Relaxed structures: Pmn21 Cu2ZnSiS4(010) on F-43m BeSe(111)A

2 cells of Cu2ZnSiS4(010) on 8 of BeSe(111)A, with [100] along [10-1]; the film is strained by +3.5% and +0.1% in the plane and −1.2% along its normal. The learned potential PET-MAD placed the film on the substrate, for up to three pairs of terminations. DFT then relaxed up to 6 Å on each side of the interface, with the rest of the substrate held and the rest of the film rigid, and the same atoms of each slab alone.

The interface (64 Be, 24 Cu, 48 S, 64 Se, 12 Si and 12 Zn atoms), relaxed in r2SCAN+rVV10:
224
Lattice="7.291 0 0 0 12.6283 0 0 0 53.76" pbc="T T F"
Be 1.828 3.153 6.703
Be 5.473 9.467 6.703
Se 5.47 1.049 6.767
Se 1.827 1.054 6.801
Se 0.009 4.203 6.801
Se 3.643 4.205 6.802
Se 1.825 7.363 6.767
Se 5.473 7.368 6.801
Se 3.655 10.517 6.801
Se 7.289 10.519 6.802
Be 3.772 2.031 7.671
Be 7.172 2.031 7.668
Be 5.473 5.257 7.742
Be 1.823 5.4 7.671
Be 0.126 8.345 7.671
Be 3.527 8.345 7.668
Be 1.827 11.571 7.742
Be 5.469 11.714 7.671
Se 0 2.102 9.897
Se 3.65 2.103 9.9
Se 1.825 5.264 9.901
Se 5.47 5.261 9.917
Se 0.004 8.418 9.9
Se 3.646 8.416 9.897
Se 1.825 11.575 9.917
Se 5.471 11.578 9.901
Be 3.667 0.012 10.642
Be 7.273 0.012 10.642
Be 5.471 3.134 10.642
Be 1.823 3.156 10.636
Be 0.022 6.326 10.642
Be 3.628 6.326 10.642
Be 1.825 9.448 10.642
Be 5.468 9.471 10.636
Se 0 0 12.866
Se 3.646 0 12.866
Se 1.823 3.157 12.866
Se 5.468 3.157 12.866
Se 0 6.314 12.866
Se 3.646 6.314 12.866
Se 1.823 9.471 12.866
Se 5.468 9.471 12.866
Be 1.823 1.052 13.61
Be 5.468 1.052 13.61
Be 0 4.209 13.61
Be 3.646 4.209 13.61
Be 1.823 7.367 13.61
Be 5.468 7.367 13.61
Be 0 10.524 13.61
Be 3.646 10.524 13.61
Se 1.823 1.052 15.842
Se 5.468 1.052 15.842
Se 0 4.209 15.842
Se 3.646 4.209 15.842
Se 1.823 7.367 15.842
Se 5.468 7.367 15.842
Se 0 10.524 15.842
Se 3.646 10.524 15.842
Be 0 2.105 16.587
Be 3.646 2.105 16.587
Be 1.823 5.262 16.587
Be 5.468 5.262 16.587
Be 0 8.419 16.587
Be 3.646 8.419 16.587
Be 1.823 11.576 16.587
Be 5.468 11.576 16.587
Se 0 2.105 18.819
Se 3.646 2.105 18.819
Se 1.823 5.262 18.819
Se 5.468 5.262 18.819
Se 0 8.419 18.819
Se 3.646 8.419 18.819
Se 1.823 11.576 18.819
Se 5.468 11.576 18.819
Be 0 0 19.563
Be 3.646 0 19.563
Be 1.823 3.157 19.563
Be 5.468 3.157 19.563
Be 0 6.314 19.563
Be 3.646 6.314 19.563
Be 1.823 9.471 19.563
Be 5.468 9.471 19.563
Se 0 0 21.795
Se 3.646 0 21.795
Se 1.823 3.157 21.795
Se 5.468 3.157 21.795
Se 0 6.314 21.795
Se 3.646 6.314 21.795
Se 1.823 9.471 21.795
Se 5.468 9.471 21.795
Be 1.823 1.052 22.54
Be 5.468 1.052 22.54
Be 0 4.209 22.54
Be 3.646 4.209 22.54
Be 1.823 7.367 22.54
Be 5.468 7.367 22.54
Be 0 10.524 22.54
Be 3.646 10.524 22.54
Se 1.805 1.048 24.743
Se 5.484 1.047 24.743
Se 1.825 7.363 24.741
Se 5.464 7.363 24.741
Se 3.645 4.235 24.789
Se 7.29 4.241 24.796
Se 7.29 10.541 24.795
Se 3.645 10.567 24.785
Be 3.645 2.097 25.383
Be 7.29 8.414 25.428
Be 7.29 2.128 25.507
Be 3.645 8.448 25.45
Be 1.832 5.289 25.56
Be 5.457 5.289 25.56
Be 1.806 11.601 25.564
Be 5.483 11.601 25.564
Se 3.644 2.017 27.559
Se 3.644 8.243 27.57
Se 7.29 8.336 27.64
Se 7.289 1.943 27.661
Se 1.892 5.199 27.915
Se 5.397 5.199 27.916
Se 1.752 11.508 27.915
Se 5.537 11.507 27.915
Be 7.29 6.153 27.961
Be 3.644 12.473 27.95
Be 1.756 3.022 28.272
Be 5.532 3.022 28.273
Be 1.945 9.332 28.269
Be 5.343 9.332 28.269
Cu 1.821 0.025 30.143
Cu 5.461 0.024 30.143
Cu 1.865 6.33 30.143
Cu 5.42 6.33 30.144
S 1.89 2.354 30.339
S 5.397 2.354 30.34
S 1.895 8.669 30.338
S 5.391 8.669 30.339
S 3.642 5.308 31.204
S 3.642 11.624 31.188
Si 3.643 3.158 31.322
S 7.288 5.581 31.339
Si 3.643 9.472 31.324
S 7.288 11.892 31.349
Zn 7.289 3.221 31.447
Zn 7.289 9.538 31.439
Zn 3.64 0.017 33.281
S 3.642 2.396 33.314
Zn 3.64 6.331 33.29
S 3.642 8.713 33.317
Si 7.287 0 33.366
Si 7.288 6.316 33.362
S 7.289 2.16 33.518
S 7.289 8.475 33.51
Cu 1.819 3.26 34.403
Cu 5.467 3.262 34.396
S 1.717 5.546 34.422
S 5.565 5.547 34.42
Cu 1.816 9.574 34.403
Cu 5.47 9.576 34.396
S 1.72 11.86 34.422
S 5.561 11.861 34.42
S 1.919 2.381 36.536
S 5.377 2.384 36.532
S 1.919 8.695 36.536
S 5.377 8.698 36.532
Cu 1.799 0.078 36.579
Cu 5.469 0.082 36.574
Cu 1.799 6.392 36.579
Cu 5.469 6.396 36.574
S 3.64 5.317 37.486
S 3.64 11.631 37.486
Si 3.648 3.155 37.567
Si 3.648 9.469 37.567
Zn 7.285 3.163 37.686
S 7.279 5.549 37.708
Zn 7.285 9.478 37.686
S 7.279 11.864 37.708
Zn 3.64 0.006 39.592
S 3.631 2.39 39.565
Zn 3.64 6.32 39.592
S 3.631 8.704 39.565
Si 0.002 6.308 39.708
Si 0.002 12.622 39.708
S 7.284 2.157 39.789
S 7.284 8.471 39.789
Cu 1.821 3.236 40.701
Cu 5.441 3.236 40.692
S 1.731 5.537 40.742
S 5.564 5.538 40.739
Cu 1.821 9.55 40.701
Cu 5.441 9.551 40.692
S 1.731 11.851 40.742
S 5.564 11.852 40.739
S 1.901 2.384 42.84
S 5.381 2.383 42.837
S 1.901 8.698 42.84
S 5.381 8.697 42.837
Cu 1.812 0.09 42.882
Cu 5.482 0.087 42.88
Cu 1.812 6.404 42.882
Cu 5.482 6.402 42.88
Si 3.643 3.163 43.849
S 3.644 5.321 43.769
Si 3.643 9.477 43.849
S 3.644 11.636 43.769
Zn 7.287 3.189 44.017
S 7.29 5.57 44.004
Zn 7.287 9.503 44.017
S 7.29 11.885 44.004
S 3.638 2.377 45.847
S 3.638 8.691 45.847
Zn 3.643 6.267 45.917
Zn 3.643 12.581 45.917
Si 7.289 6.279 46.045
Si 7.289 12.593 46.045
S 7.283 2.149 46.154
S 7.283 8.463 46.154
Cu 1.776 3.469 46.446
Cu 5.499 3.468 46.449
Cu 1.776 9.783 46.446
Cu 5.499 9.782 46.449
S 1.724 5.577 47.09
S 5.561 5.575 47.088
S 1.724 11.891 47.09
S 5.561 11.889 47.088

The strained slab of Pmn21 Cu2ZnSiS4(010) alone (24 Cu, 48 S, 12 Si and 12 Zn atoms), relaxed in r2SCAN+rVV10:
96
Lattice="7.291 0 0 0 12.6283 0 0 0 30.24" pbc="T T F"
S 1.909 2.419 6.666
S 5.374 2.418 6.667
S 1.91 8.733 6.666
S 5.374 8.733 6.667
Cu 1.857 0.296 7.28
Cu 5.426 0.296 7.282
Cu 1.857 6.611 7.28
Cu 5.426 6.61 7.282
S 3.641 5.309 7.607
S 3.641 11.623 7.607
Si 3.641 3.114 7.714
Si 3.642 9.428 7.714
Zn 7.288 3.115 7.841
Zn 7.288 9.429 7.841
S 7.287 5.534 7.899
S 7.287 11.848 7.899
Zn 3.64 0.046 9.739
Zn 3.64 6.361 9.739
S 3.641 2.426 9.754
S 3.641 8.74 9.754
Si 7.287 0.002 9.907
Si 7.287 6.317 9.907
S 7.288 2.164 9.983
S 7.288 8.478 9.983
Cu 1.826 3.251 10.88
Cu 5.459 3.253 10.874
S 1.738 5.544 10.919
S 5.543 5.545 10.917
Cu 1.826 9.566 10.88
Cu 5.459 9.568 10.874
S 1.738 11.859 10.919
S 5.543 11.859 10.917
S 1.916 2.383 13.021
S 5.375 2.386 13.016
S 1.916 8.697 13.021
S 5.375 8.7 13.016
Cu 1.796 0.081 13.063
Cu 5.467 0.085 13.058
Cu 1.796 6.395 13.063
Cu 5.467 6.399 13.058
S 3.638 5.32 13.971
S 3.638 11.634 13.971
Si 3.646 3.158 14.051
Si 3.646 9.472 14.051
Zn 7.283 3.166 14.171
S 7.276 5.552 14.192
Zn 7.283 9.48 14.171
S 7.276 11.866 14.192
S 3.629 2.393 16.05
S 3.629 8.707 16.05
Zn 3.638 0.008 16.077
Zn 3.638 6.322 16.077
Si 0 6.311 16.192
Si 0 12.625 16.192
S 7.282 2.159 16.273
S 7.282 8.473 16.273
Cu 1.819 3.238 17.185
Cu 5.439 3.239 17.176
S 1.729 5.539 17.226
S 5.561 5.54 17.223
Cu 1.819 9.552 17.185
Cu 5.439 9.553 17.176
S 1.729 11.853 17.226
S 5.561 11.854 17.223
S 1.899 2.386 19.324
S 5.379 2.385 19.322
S 1.899 8.7 19.324
S 5.379 8.7 19.322
Cu 1.809 0.092 19.366
Cu 5.48 0.09 19.364
Cu 1.809 6.407 19.366
Cu 5.48 6.404 19.364
Si 3.641 3.166 20.333
S 3.642 5.324 20.254
Si 3.641 9.48 20.333
S 3.642 11.638 20.254
Zn 7.284 3.191 20.501
S 7.288 5.573 20.489
Zn 7.284 9.505 20.501
S 7.288 11.887 20.489
S 3.636 2.379 22.331
S 3.636 8.693 22.331
Zn 3.641 6.269 22.401
Zn 3.641 12.584 22.401
Si 7.286 6.281 22.529
Si 7.286 12.595 22.529
S 7.281 2.151 22.639
S 7.281 8.465 22.639
Cu 1.773 3.471 22.93
Cu 5.496 3.47 22.933
Cu 1.773 9.786 22.93
Cu 5.496 9.784 22.933
S 1.722 5.579 23.575
S 5.559 5.578 23.572
S 1.722 11.893 23.575
S 5.559 11.892 23.572

The interface (64 Be, 24 Cu, 48 S, 64 Se, 12 Si and 12 Zn atoms), relaxed in r2SCAN+rVV10:
224
Lattice="7.291 0 0 0 12.6283 0 0 0 56" pbc="T T F"
Se 1.846 1.063 6.923
Se 5.451 1.058 6.917
Se 3.643 4.186 6.917
Se 1.805 7.372 6.917
Se 5.492 7.377 6.923
Se 7.289 10.5 6.917
Be 0.001 1.642 7.845
Be 3.651 2.104 7.785
Be 2.219 5.487 7.842
Be 5.066 5.489 7.844
Be 3.646 7.956 7.845
Be 0.005 8.419 7.785
Be 1.421 11.804 7.844
Be 5.864 11.801 7.842
Se 0.002 2.123 9.994
Se 3.647 2.105 10.019
Se 1.807 5.252 9.991
Se 5.487 5.253 9.995
Se 0.001 8.419 10.019
Se 3.648 8.438 9.994
Se 1.841 11.567 9.995
Se 5.452 11.566 9.991
Be 0 0 10.747
Be 3.647 0.022 10.742
Be 1.843 3.148 10.742
Be 5.451 3.147 10.742
Be 0.002 6.337 10.742
Be 3.646 6.314 10.747
Be 1.806 9.461 10.742
Be 5.488 9.462 10.742
Se 0 0 12.969
Se 3.646 0 12.969
Se 1.823 3.157 12.969
Se 5.468 3.157 12.969
Se 0 6.314 12.969
Se 3.646 6.314 12.969
Se 1.823 9.471 12.969
Se 5.468 9.471 12.969
Be 1.823 1.052 13.713
Be 5.468 1.052 13.713
Be 0 4.209 13.713
Be 3.646 4.209 13.713
Be 1.823 7.367 13.713
Be 5.468 7.367 13.713
Be 0 10.524 13.713
Be 3.646 10.524 13.713
Se 1.823 1.052 15.945
Se 5.468 1.052 15.945
Se 0 4.209 15.945
Se 3.646 4.209 15.945
Se 1.823 7.367 15.945
Se 5.468 7.367 15.945
Se 0 10.524 15.945
Se 3.646 10.524 15.945
Be 0 2.105 16.69
Be 3.646 2.105 16.69
Be 1.823 5.262 16.69
Be 5.468 5.262 16.69
Be 0 8.419 16.69
Be 3.646 8.419 16.69
Be 1.823 11.576 16.69
Be 5.468 11.576 16.69
Se 0 2.105 18.922
Se 3.646 2.105 18.922
Se 1.823 5.262 18.922
Se 5.468 5.262 18.922
Se 0 8.419 18.922
Se 3.646 8.419 18.922
Se 1.823 11.576 18.922
Se 5.468 11.576 18.922
Be 0 0 19.666
Be 3.646 0 19.666
Be 1.823 3.157 19.666
Be 5.468 3.157 19.666
Be 0 6.314 19.666
Be 3.646 6.314 19.666
Be 1.823 9.471 19.666
Be 5.468 9.471 19.666
Se 0 0 21.898
Se 3.646 0 21.898
Se 1.823 3.157 21.898
Se 5.468 3.157 21.898
Se 0 6.314 21.898
Se 3.646 6.314 21.898
Se 1.823 9.471 21.898
Se 5.468 9.471 21.898
Be 1.823 1.052 22.643
Be 5.468 1.052 22.643
Be 0 4.209 22.643
Be 3.646 4.209 22.643
Be 1.823 7.367 22.643
Be 5.468 7.367 22.643
Be 0 10.524 22.643
Be 3.646 10.524 22.643
Se 5.466 1.056 24.841
Se 1.825 7.37 24.841
Se 1.817 1.017 24.883
Se 3.684 4.236 24.876
Se 7.252 4.232 24.88
Se 5.473 7.332 24.883
Se 0.039 10.546 24.88
Se 3.606 10.551 24.876
Be 0.007 2.118 25.542
Be 3.628 2.122 25.527
Be 1.822 5.249 25.522
Be 3.662 8.436 25.527
Be 7.284 8.432 25.542
Be 5.469 11.563 25.521
Be 5.47 5.271 25.862
Be 1.821 11.585 25.863
Se 3.626 2.126 27.724
Se 1.829 5.242 27.716
Se 3.663 8.439 27.724
Se 5.461 11.556 27.715
Se 7.286 2.122 27.751
Se 0.004 8.437 27.75
Be 1.813 3.159 28.034
Be 5.477 9.473 28.033
Se 5.476 5.277 28.304
Se 1.815 11.592 28.305
Be 3.862 0.132 28.707
Be 7.028 0.133 28.736
Be 5.449 2.937 28.75
Be 0.262 6.448 28.736
Be 3.43 6.445 28.708
Be 1.84 9.252 28.749
Se 5.412 1.045 30.153
Se 1.878 7.36 30.153
S 1.725 4.316 32.15
S 5.562 4.359 32.179
S 5.538 10.63 32.15
S 1.701 10.673 32.179
Cu 5.464 0.251 32.462
Cu 1.798 6.565 32.462
Cu 1.764 0.172 32.792
Cu 5.497 6.486 32.791
S 7.271 1.452 33.202
Si 0.009 3.635 33.235
S 7.282 7.766 33.199
Si 7.255 9.949 33.234
Zn 3.632 3.63 33.346
Zn 3.631 9.944 33.346
S 3.646 1.218 33.42
S 3.617 7.533 33.421
Zn 7.276 0.411 35.304
S 7.289 4.351 35.261
Zn 7.277 6.726 35.302
S 7.266 10.665 35.26
Si 3.637 0.448 35.423
Si 3.628 6.762 35.424
S 3.634 4.598 35.477
S 3.634 10.912 35.477
S 1.904 1.218 36.449
S 5.37 1.224 36.445
Cu 1.811 3.51 36.391
Cu 5.465 3.523 36.391
S 1.893 7.537 36.443
Cu 1.802 9.835 36.385
Cu 5.456 9.827 36.397
S 5.36 7.533 36.451
S 1.721 4.37 38.537
S 5.554 4.373 38.541
S 1.721 10.684 38.537
S 5.554 10.687 38.541
Cu 1.813 0.357 38.579
Cu 5.434 0.361 38.584
Cu 1.813 6.671 38.579
Cu 5.434 6.675 38.584
S 7.275 1.436 39.492
S 7.275 7.75 39.492
Si 7.284 3.598 39.572
Si 7.284 9.912 39.572
S 3.623 1.204 39.713
Zn 3.63 3.59 39.691
S 3.623 7.518 39.713
Zn 3.63 9.904 39.691
Zn 7.276 0.434 41.597
S 7.267 4.363 41.57
Zn 7.276 6.748 41.597
S 7.267 10.677 41.57
Si 3.637 0.445 41.713
Si 3.637 6.76 41.713
S 3.628 4.597 41.794
S 3.628 10.911 41.794
S 1.908 1.216 42.744
S 5.366 1.217 42.747
Cu 1.785 3.517 42.697
Cu 5.456 3.518 42.706
S 1.908 7.53 42.744
S 5.366 7.531 42.747
Cu 1.785 9.831 42.697
Cu 5.456 9.832 42.706
S 1.725 4.37 44.842
S 5.537 4.37 44.845
S 1.725 10.685 44.842
S 5.537 10.684 44.845
Cu 5.447 0.349 44.887
Cu 1.826 0.352 44.885
Cu 1.826 6.666 44.885
Cu 5.447 6.663 44.887
S 7.28 1.432 45.774
S 7.28 7.746 45.774
Si 7.278 3.59 45.853
Si 7.278 9.904 45.853
S 3.635 1.183 46.009
Zn 3.631 3.565 46.022
S 3.635 7.497 46.009
Zn 3.631 9.879 46.022
Zn 7.279 0.486 47.922
S 7.273 4.377 47.852
Zn 7.279 6.801 47.922
S 7.273 10.691 47.852
Si 3.633 0.475 48.05
Si 3.633 6.789 48.05
S 3.628 4.605 48.159
S 3.628 10.919 48.159
Cu 1.843 3.286 48.454
Cu 5.411 3.284 48.451
Cu 1.843 9.6 48.454
Cu 5.411 9.598 48.451
S 1.905 1.178 49.093
S 5.359 1.177 49.096
S 1.905 7.492 49.093
S 5.359 7.491 49.096
